Relaxed surfaces of NiSnMgO4 (P4122)

Miller indices refer to the conventional cell with roughly a = 6.1 Å, c = 8.6 Å. A slab's termination, or an adsorbate's site, needn't be the most stable one. Unless it was free, the lattice is the bulk crystal's, which may come from another functional.

A (001) slab (16 Mg, 16 Ni, 64 O and 16 Sn atoms), relaxed in r2SCAN:
112
Lattice="8.6137 0 0 0 8.6137 0 0 0 31.5613" pbc="T T F"
Mg 3.656 5.703 8.084
O 5.193 1.299 8.155
O 3.331 3.368 8.175
O 5.536 5.317 8.243
O 1.038 5.552 8.182
O 7.671 7.461 8.182
O 1.283 0.979 8.311
Sn 3.231 1.283 8.311
Ni 5.375 3.285 8.337
O 7.426 3.461 8.348
Sn 7.604 5.5 8.345
Ni 1.043 7.604 8.34
O 3.167 7.638 8.304
Mg 6.446 0.061 9.129
Mg 1.922 4.185 9.299
O 3.296 5.479 10.173
Ni 1.014 1.012 10.379
O 3.177 1.007 10.378
O 7.562 1.117 10.439
Sn 7.459 3.135 10.375
O 5.44 3.324 10.379
Ni 5.376 5.349 10.395
O 7.489 5.28 10.406
Sn 3.185 7.529 10.392
O 1.168 7.605 10.383
O 0.93 3.101 10.521
O 5.288 7.489 10.45
Mg 4.319 2.18 11.506
Mg 0.016 6.485 11.503
Ni 7.589 1.016 12.537
O 1.017 1.127 12.497
O 7.639 3.147 12.477
Ni 3.29 5.324 12.544
O 5.31 5.453 12.462
O 3.35 7.437 12.459
Sn 5.469 7.48 12.527
O 5.447 0.965 12.635
Sn 1.126 3.142 12.579
O 3.153 3.303 12.623
O 1.169 5.262 12.623
O 7.481 7.59 12.644
Mg 6.452 4.308 13.609
Mg 2.156 8.603 13.62
O 7.474 1.028 14.64
O 1.143 3.346 14.647
O 3.171 5.338 14.618
O 5.45 7.65 14.615
Sn 5.456 1.144 14.709
Ni 3.289 3.292 14.704
Sn 1.148 5.454 14.706
Ni 7.595 7.599 14.708
O 3.342 1.145 14.777
O 5.331 3.168 14.768
O 7.653 5.447 14.773
O 1.029 7.473 14.776
Mg 8.604 2.151 15.792
Mg 4.315 6.458 15.769
O 5.266 1.141 16.788
O 3.276 3.166 16.785
O 0.963 5.452 16.783
O 7.589 7.475 16.792
O 1.134 1.031 16.942
Sn 3.157 1.147 16.855
Ni 5.324 3.292 16.852
O 7.469 3.343 16.946
O 5.445 5.335 16.921
Sn 7.463 5.451 16.852
Ni 1.016 7.599 16.856
O 3.162 7.653 16.914
Mg 2.15 4.296 17.94
Mg 6.468 0.001 17.951
O 3.136 0.955 18.937
O 5.438 3.284 18.916
O 7.472 5.272 18.925
O 1.152 7.61 18.938
Ni 1.015 1.017 19.016
Sn 7.45 3.173 19.033
Ni 5.33 5.323 19.024
Sn 3.179 7.449 18.982
O 7.609 1.146 19.099
O 0.955 3.13 19.101
O 3.288 5.434 19.064
O 5.28 7.454 19.083
Mg 4.29 2.178 20.057
Mg 8.6 6.487 20.054
O 3.375 7.408 21.04
O 7.631 3.182 21.11
O 5.357 5.424 21.122
O 5.43 0.974 21.154
Ni 7.543 1.042 21.165
Sn 1.12 3.222 21.168
O 3.137 3.298 21.178
O 1.128 5.314 21.183
Ni 3.291 5.318 21.182
Sn 5.46 7.442 21.186
O 7.479 7.631 21.182
O 1.009 1.172 21.387
Mg 2.383 8.492 22.261
Mg 6.473 4.368 22.432
Sn 5.315 1.193 23.216
Ni 3.262 3.297 23.221
Sn 1.075 5.59 23.249
Ni 7.544 7.592 23.223
O 5.493 7.768 23.213
O 7.383 1.011 23.317
O 1.138 3.331 23.256
O 3.022 5.286 23.25
O 3.267 1.245 23.379
O 5.248 3.154 23.379
O 7.726 5.606 23.406
O 0.974 7.675 23.385
Mg 0.649 1.396 23.476

A (001) slab (16 Mg, 16 Ni, 64 O and 16 Sn atoms), relaxed in r2SCAN with the first 56 atoms held:
112
Lattice="8.6137 0 0 0 8.6137 0 0 0 30.5608" pbc="T T F"
Mg 4.307 2.157 11.47
Mg 0 6.464 11.47
Ni 7.596 1.018 12.548
O 1.026 1.139 12.476
Sn 1.146 3.16 12.548
O 7.651 3.163 12.471
Ni 3.289 5.325 12.548
O 5.333 5.446 12.476
O 3.344 7.47 12.471
Sn 5.453 7.467 12.548
O 5.451 0.963 12.625
O 3.168 3.28 12.62
O 1.144 5.27 12.625
O 7.475 7.587 12.62
Mg 2.15 0 13.625
Mg 6.457 4.307 13.625
O 7.475 1.026 14.631
O 1.144 3.344 14.626
O 3.168 5.333 14.631
O 5.451 7.651 14.626
Sn 5.453 1.146 14.703
Ni 3.289 3.289 14.703
Sn 1.146 5.453 14.703
Ni 7.596 7.596 14.703
O 3.344 1.144 14.78
O 5.333 3.168 14.775
O 7.651 5.451 14.78
O 1.026 7.475 14.775
Mg 0 2.15 15.781
Mg 4.307 6.457 15.781
O 5.27 1.144 16.781
O 3.28 3.168 16.786
O 0.963 5.451 16.781
O 7.587 7.475 16.786
O 1.139 1.026 16.93
Sn 3.16 1.146 16.858
Ni 5.325 3.289 16.858
O 7.47 3.344 16.935
O 5.446 5.333 16.93
Sn 7.467 5.453 16.858
Ni 1.018 7.596 16.858
O 3.163 7.651 16.935
Mg 6.464 0 17.936
Mg 2.157 4.307 17.936
O 3.163 0.963 18.936
O 5.446 3.28 18.942
O 7.47 5.27 18.936
O 1.139 7.587 18.942
Ni 1.018 1.018 19.013
Sn 7.467 3.16 19.013
Ni 5.325 5.325 19.013
Sn 3.16 7.467 19.013
O 7.587 1.139 19.085
O 0.963 3.163 19.091
O 3.28 5.446 19.085
O 5.27 7.47 19.091
Sn 7.485 5.6 7.784
Mg 3.546 5.808 7.909
Mg 8.038 1.297 8.022
O 1.57 5.634 8.055
O 7.698 7.894 8.138
O 1.307 0.977 8.245
O 5.295 1.226 8.195
O 3.342 3.222 8.207
Sn 3.304 1.222 8.344
O 7.423 3.145 8.298
O 5.384 5.287 8.271
Ni 1.076 7.512 8.336
O 3.271 7.734 8.349
Ni 5.359 3.246 8.352
Mg 2.015 4.229 9.309
Mg 6.298 8.534 9.343
O 7.532 5.32 10.158
O 7.598 1.171 10.332
Sn 7.475 3.253 10.348
Ni 5.379 5.338 10.349
Ni 1.041 1.018 10.42
O 3.163 0.972 10.387
O 5.451 3.312 10.38
O 3.295 5.446 10.373
Sn 3.149 7.473 10.426
O 1.147 7.619 10.369
O 0.96 3.115 10.49
O 5.24 7.436 10.506
Mg 4.32 2.141 20.059
Mg 0.013 6.448 20.059
O 1.029 1.125 21.093
O 7.644 3.171 21.129
O 5.336 5.432 21.093
O 3.337 7.477 21.129
O 5.472 0.947 21.16
Ni 7.603 0.999 21.154
Sn 1.129 3.137 21.173
O 3.17 3.273 21.168
O 1.165 5.254 21.16
Ni 3.297 5.306 21.154
Sn 5.435 7.443 21.173
O 7.477 7.58 21.168
Mg 2.152 0.091 22.363
Mg 6.458 4.398 22.363
O 7.464 0.83 23.212
Sn 5.436 1.18 23.197
Ni 3.296 3.261 23.195
O 1.384 3.374 23.232
O 3.157 5.137 23.212
Sn 1.129 5.487 23.197
Ni 7.603 7.567 23.195
O 5.691 7.681 23.232
O 3.418 1.332 23.326
O 5.211 3.179 23.318
O 7.724 5.639 23.326
O 0.904 7.486 23.318

A (110) slab (16 Mg, 16 Ni, 64 O and 16 Sn atoms), relaxed in r2SCAN:
112
Lattice="8.6137 0 0 0 8.6207 0 0 0 31.5474" pbc="T T F"
Mg 7.229 3.88 8.023
O 0.676 4.089 8.051
O 3.067 2.326 8.172
O 7.399 6.465 8.199
O 5.482 8.457 8.192
O 0.864 0.131 8.319
O 7.59 1.97 8.255
Ni 3.293 4.266 8.271
O 5.349 4.352 8.31
O 3.382 6.207 8.303
Ni 5.369 6.461 8.297
Sn 1.108 2.156 8.411
Sn 7.449 8.49 8.414
Mg 4.294 1.085 9.152
Mg 0.131 5.535 9.313
O 7.441 4.222 10.261
Sn 3.176 6.516 10.264
O 7.58 0.062 10.425
O 0.981 2.082 10.419
Sn 5.395 4.296 10.363
O 3.303 4.378 10.351
O 5.28 6.366 10.383
Ni 1.016 0.021 10.468
Ni 7.554 2.112 10.462
O 5.418 2.22 10.503
O 1.175 6.593 10.492
O 3.183 8.581 10.48
Mg 2.143 3.22 11.504
Mg 6.454 7.524 11.512
O 5.464 4.226 12.443
O 3.178 6.549 12.408
O 7.467 2.245 12.492
Ni 7.602 4.303 12.46
Ni 1.043 6.469 12.506
O 1.152 8.548 12.515
O 5.274 0.07 12.635
O 3.346 2.076 12.631
Sn 5.447 2.139 12.618
O 1.016 4.384 12.609
O 7.601 6.365 12.606
Sn 3.169 8.617 12.602
Mg 8.612 1.079 13.61
Mg 4.299 5.395 13.62
O 3.284 0.065 14.632
O 5.335 2.078 14.64
Sn 1.142 4.303 14.633
O 7.648 4.377 14.62
O 0.965 6.379 14.64
Sn 7.47 6.455 14.628
O 3.163 4.234 14.739
O 5.45 6.53 14.744
Ni 3.289 2.145 14.759
O 1.141 2.226 14.812
O 7.474 8.534 14.805
Ni 5.323 8.615 14.764
Mg 6.453 3.232 15.775
Mg 2.16 7.542 15.772
O 1.14 4.224 16.743
O 7.473 6.537 16.736
O 3.164 2.22 16.803
Ni 3.291 4.304 16.784
Ni 5.325 6.456 16.789
O 5.45 8.545 16.809
O 0.966 0.067 16.928
Sn 1.144 2.144 16.92
O 7.649 2.069 16.908
O 5.33 4.375 16.915
O 3.279 6.388 16.907
Sn 7.472 8.613 16.914
Mg 4.315 1.084 17.927
Mg 0.002 5.389 17.937
O 7.598 0.073 18.938
O 1.013 2.054 18.941
Sn 5.444 4.307 18.946
O 3.339 4.381 18.912
Sn 3.167 6.45 18.929
O 5.267 6.386 18.916
Ni 7.57 2.159 19.042
O 7.462 4.238 19.033
O 5.435 2.238 19.14
O 1.147 6.555 19.055
O 3.15 8.536 19.104
Ni 1.011 8.614 19.087
Mg 2.16 3.213 20.036
Mg 6.47 7.53 20.044
O 3.195 6.531 21.044
O 7.439 2.283 21.056
O 5.431 4.27 21.068
Ni 7.597 4.331 21.079
O 1.034 4.373 21.123
Ni 1.06 6.422 21.086
O 7.633 6.392 21.129
O 5.31 0.067 21.196
O 3.334 2.055 21.164
Sn 3.218 8.607 21.184
Sn 5.438 2.206 21.283
O 1.173 8.533 21.287
Mg 8.482 1.224 22.235
Mg 4.32 5.396 22.396
Sn 1.165 4.18 23.133
Sn 7.506 6.466 23.137
O 3.265 0.042 23.238
O 5.231 1.897 23.245
O 7.75 4.441 23.228
O 1.215 2.154 23.349
Ni 3.245 2.151 23.251
O 1.024 6.28 23.292
Ni 5.321 8.576 23.277
O 3.132 4.147 23.356
O 5.546 6.636 23.375
Mg 1.385 8.191 23.524
O 7.937 8.399 23.496

A (102) slab (24 Mg, 24 Ni, 96 O and 24 Sn atoms, net moment 0.9 μB), relaxed in r2SCAN with the first 72 atoms held:
168
Lattice="12.1816 0 0 0 14.9234 0 0 0 24.8783" pbc="T T F"
O 4.535 6.281 10.543
O 10.626 6.281 10.543
Mg 1.52 0.627 10.678
Mg 7.611 0.627 10.678
Ni 4.651 2.49 10.68
Ni 10.742 2.49 10.68
Mg 1.52 4.353 10.681
Mg 7.611 4.353 10.681
O 1.556 6.37 10.669
O 7.647 6.37 10.669
Ni 1.44 9.952 10.68
Ni 7.53 9.952 10.68
O 1.556 13.534 10.691
O 7.647 13.534 10.691
O 4.535 13.623 10.817
O 10.626 13.623 10.817
O 2.918 8.637 11.516
O 9.008 8.637 11.516
O 0.08 8.66 11.506
O 6.17 8.66 11.506
O 3.173 1.264 11.642
O 6.011 1.282 11.623
O 9.264 1.264 11.642
O 12.102 1.282 11.623
Ni 0 12.372 11.608
Sn 3.045 12.359 11.616
Ni 6.091 12.372 11.608
Sn 9.136 12.359 11.616
O 1.531 11.22 12.335
O 7.622 11.22 12.335
Sn 4.667 0.004 12.439
Sn 10.758 0.004 12.439
O 4.56 3.628 12.426
O 10.651 3.628 12.426
Mg 4.571 5.598 12.441
Mg 10.662 5.598 12.441
Sn 1.424 7.466 12.439
Sn 7.515 7.466 12.439
Mg 4.571 9.333 12.438
Mg 10.662 9.333 12.438
O 1.531 3.711 12.544
O 7.622 3.711 12.544
O 4.56 11.303 12.452
O 10.651 11.303 12.452
O 3.173 13.667 13.237
O 9.264 13.667 13.237
Ni 0 2.56 13.271
Sn 3.045 2.572 13.262
Ni 6.091 2.56 13.271
Sn 9.136 2.572 13.262
O 6.011 13.65 13.255
O 12.102 13.65 13.255
O 0.08 6.271 13.373
O 2.918 6.294 13.363
O 6.17 6.271 13.373
O 9.008 6.294 13.363
O 4.535 1.309 14.062
O 10.626 1.309 14.062
O 1.556 1.398 14.187
O 7.647 1.398 14.187
Ni 1.44 4.98 14.198
Ni 7.53 4.98 14.198
O 1.556 8.562 14.209
O 7.647 8.562 14.209
Mg 1.52 10.578 14.197
Mg 7.611 10.578 14.197
Ni 4.651 12.442 14.198
Ni 10.742 12.442 14.198
Mg 1.52 14.305 14.2
Mg 7.611 14.305 14.2
O 4.535 8.651 14.335
O 10.626 8.651 14.335
O 1.539 3.413 7.211
O 7.619 3.411 7.239
O 10.635 3.533 7.406
O 4.612 3.58 7.396
Mg 7.599 5.32 7.442
Mg 1.528 5.347 7.457
Ni 1.27 14.831 7.595
O 2.708 13.619 7.906
O 9.019 13.215 7.954
O 0.003 13.533 7.981
Sn 3.065 2.517 8.131
Ni 12.168 2.497 8.127
O 5.644 12.72 8.108
Ni 6.135 2.437 8.182
Sn 9.073 2.423 8.179
O 3.108 6.141 8.187
O 9.164 6.123 8.187
O 0 6.161 8.177
O 6.118 6.225 8.184
O 4.492 1.216 8.773
O 7.601 1.242 8.848
O 10.636 1.242 8.807
O 1.516 1.283 8.8
Mg 4.461 14.13 8.766
Mg 10.471 14.171 8.801
Sn 4.689 5.04 8.869
Sn 10.743 5 8.869
Sn 1.431 12.464 8.934
Sn 7.472 12.536 8.86
O 10.633 8.644 9.026
Mg 4.733 10.717 8.968
O 1.485 8.729 9.112
O 4.586 8.78 9.066
O 7.526 8.761 9.223
Mg 10.62 10.503 9.156
Sn 3.057 7.618 9.628
Ni 0.005 7.538 9.668
Sn 9.13 7.53 9.66
Ni 6.06 7.566 9.704
O 3.179 3.667 9.802
O 5.982 3.684 9.787
O 9.284 3.676 9.811
O 12.093 3.655 9.776
O 0.096 11.266 9.822
O 2.95 11.332 9.781
O 8.98 11.222 9.909
O 6.331 11.17 9.985
O 6.286 3.729 14.921
O 8.972 3.699 15.005
O 2.927 3.614 15.127
O 0.111 3.7 15.084
Sn 3.033 7.292 15.143
Ni 6.101 7.335 15.06
Ni 0.022 7.389 15.073
Sn 9.089 7.356 15.129
O 6.019 11.233 15.122
O 9.258 11.197 15.128
O 12.12 11.248 15.131
O 3.163 11.179 15.161
Mg 10.61 4.381 15.689
O 1.464 6.264 15.795
O 7.567 6.295 15.828
Sn 1.42 2.447 15.941
Sn 7.434 2.393 16
Mg 4.718 4.024 15.963
O 4.502 6.089 16.027
O 10.616 6.278 16.025
Sn 4.705 9.95 15.966
Sn 10.761 9.987 15.954
O 7.599 13.652 16.033
Mg 4.442 0.791 16.087
Mg 10.447 0.786 16.057
O 1.516 13.587 16.067
O 4.52 13.684 16.11
O 10.655 13.68 16.105
Ni 6.148 12.492 16.728
Sn 9.091 12.536 16.726
O 5.603 2.184 16.823
O 3.294 8.608 16.835
O 9.345 8.667 16.845
Ni 0.008 12.425 16.785
Sn 3.071 12.442 16.785
O 12.147 1.429 16.914
O 8.949 1.651 16.934
O 6.094 8.796 16.947
O 12.171 8.791 16.887
O 2.684 1.268 16.957
Ni 1.201 0.074 17.236
Ni 4.904 7.379 17.345
Mg 1.661 9.567 17.4
Ni 10.883 7.493 17.458
Mg 7.734 9.628 17.46
O 4.607 11.333 17.501
O 10.637 11.365 17.482
O 1.573 11.465 17.684
O 7.658 11.514 17.675

A (102) slab (24 Mg, 24 Ni, 96 O and 24 Sn atoms, net moment 0.9 μB), relaxed in r2SCAN with the first 72 atoms held:
168
Lattice="12.1816 0 0 0 14.9234 0 0 0 24.8783" pbc="T T F"
O 4.535 6.281 10.543
O 10.626 6.281 10.543
Mg 1.52 0.627 10.678
Mg 7.611 0.627 10.678
Ni 4.651 2.49 10.68
Ni 10.742 2.49 10.68
Mg 1.52 4.353 10.681
Mg 7.611 4.353 10.681
O 1.556 6.37 10.669
O 7.647 6.37 10.669
Ni 1.44 9.952 10.68
Ni 7.53 9.952 10.68
O 1.556 13.534 10.691
O 7.647 13.534 10.691
O 4.535 13.623 10.817
O 10.626 13.623 10.817
O 2.918 8.637 11.516
O 9.008 8.637 11.516
O 0.08 8.66 11.506
O 6.17 8.66 11.506
O 3.173 1.264 11.642
O 6.011 1.282 11.623
O 9.264 1.264 11.642
O 12.102 1.282 11.623
Ni 0 12.372 11.608
Sn 3.045 12.359 11.616
Ni 6.091 12.372 11.608
Sn 9.136 12.359 11.616
O 1.531 11.22 12.335
O 7.622 11.22 12.335
Sn 4.667 0.004 12.439
Sn 10.758 0.004 12.439
O 4.56 3.628 12.426
O 10.651 3.628 12.426
Mg 4.571 5.598 12.441
Mg 10.662 5.598 12.441
Sn 1.424 7.466 12.439
Sn 7.515 7.466 12.439
Mg 4.571 9.333 12.438
Mg 10.662 9.333 12.438
O 1.531 3.711 12.544
O 7.622 3.711 12.544
O 4.56 11.303 12.452
O 10.651 11.303 12.452
O 3.173 13.667 13.237
O 9.264 13.667 13.237
Ni 0 2.56 13.271
Sn 3.045 2.572 13.262
Ni 6.091 2.56 13.271
Sn 9.136 2.572 13.262
O 6.011 13.65 13.255
O 12.102 13.65 13.255
O 0.08 6.271 13.373
O 2.918 6.294 13.363
O 6.17 6.271 13.373
O 9.008 6.294 13.363
O 4.535 1.309 14.062
O 10.626 1.309 14.062
O 1.556 1.398 14.187
O 7.647 1.398 14.187
Ni 1.44 4.98 14.198
Ni 7.53 4.98 14.198
O 1.556 8.562 14.209
O 7.647 8.562 14.209
Mg 1.52 10.578 14.197
Mg 7.611 10.578 14.197
Ni 4.651 12.442 14.198
Ni 10.742 12.442 14.198
Mg 1.52 14.305 14.2
Mg 7.611 14.305 14.2
O 4.535 8.651 14.335
O 10.626 8.651 14.335
O 1.539 3.415 7.211
O 7.619 3.412 7.239
O 10.636 3.535 7.406
O 4.613 3.58 7.398
Mg 7.6 5.321 7.441
Mg 1.531 5.347 7.461
Ni 1.267 14.831 7.596
O 9.01 13.226 7.95
O 2.706 13.619 7.906
O 0 13.532 7.981
Sn 3.067 2.518 8.131
Ni 12.168 2.498 8.126
O 5.64 12.71 8.114
Ni 6.134 2.439 8.181
Sn 9.073 2.423 8.178
O 3.11 6.143 8.187
O 9.167 6.125 8.184
O 0.004 6.163 8.187
O 6.119 6.226 8.18
O 4.494 1.215 8.77
O 7.599 1.245 8.848
O 10.636 1.242 8.804
O 1.517 1.284 8.8
Mg 4.46 14.129 8.767
Mg 10.468 14.171 8.801
Sn 4.692 5.043 8.872
Sn 10.74 4.999 8.871
Sn 1.43 12.465 8.934
Sn 7.474 12.533 8.862
O 10.648 8.637 9.035
Mg 4.734 10.727 8.964
O 1.482 8.719 9.119
O 4.581 8.789 9.062
O 7.559 8.784 9.203
Mg 10.62 10.497 9.161
Sn 3.065 7.615 9.633
Ni 0.007 7.534 9.67
Sn 9.126 7.532 9.66
Ni 6.064 7.585 9.687
O 3.178 3.667 9.802
O 5.983 3.683 9.786
O 9.284 3.676 9.811
O 12.093 3.656 9.776
O 0.098 11.263 9.821
O 2.948 11.331 9.781
O 8.983 11.23 9.906
O 6.333 11.167 9.988
O 6.286 3.728 14.92
O 8.975 3.697 15.006
O 2.928 3.613 15.127
O 0.113 3.7 15.081
Sn 3.034 7.292 15.14
Ni 6.106 7.336 15.063
Ni 0.023 7.393 15.064
Sn 9.088 7.365 15.145
O 6.018 11.231 15.124
O 9.258 11.217 15.118
O 12.113 11.232 15.139
O 3.162 11.18 15.157
Mg 10.614 4.386 15.683
O 1.465 6.265 15.788
O 7.568 6.288 15.827
Sn 1.419 2.447 15.942
Sn 7.433 2.393 16.001
Mg 4.72 4.023 15.964
O 4.504 6.094 16.033
O 10.627 6.281 16.025
Sn 4.698 9.952 15.963
Sn 10.735 9.977 15.964
O 7.593 13.66 16.034
Mg 4.441 0.79 16.087
Mg 10.445 0.788 16.059
O 1.511 13.582 16.067
O 4.512 13.682 16.11
O 10.654 13.684 16.108
Ni 6.143 12.497 16.727
Sn 9.086 12.541 16.724
O 5.6 2.185 16.822
O 3.285 8.607 16.834
O 9.299 8.702 16.805
Ni -0.001 12.417 16.781
Sn 3.064 12.438 16.785
O 12.145 1.433 16.914
O 8.944 1.647 16.937
O 6.075 8.785 16.943
O 12.155 8.77 16.886
O 2.681 1.263 16.956
Ni 1.194 0.074 17.229
Ni 4.879 7.382 17.359
Mg 1.644 9.556 17.393
Mg 7.709 9.639 17.45
Ni 10.99 7.416 17.483
O 4.602 11.331 17.5
O 10.629 11.368 17.484
O 1.567 11.454 17.678
O 7.647 11.525 17.675
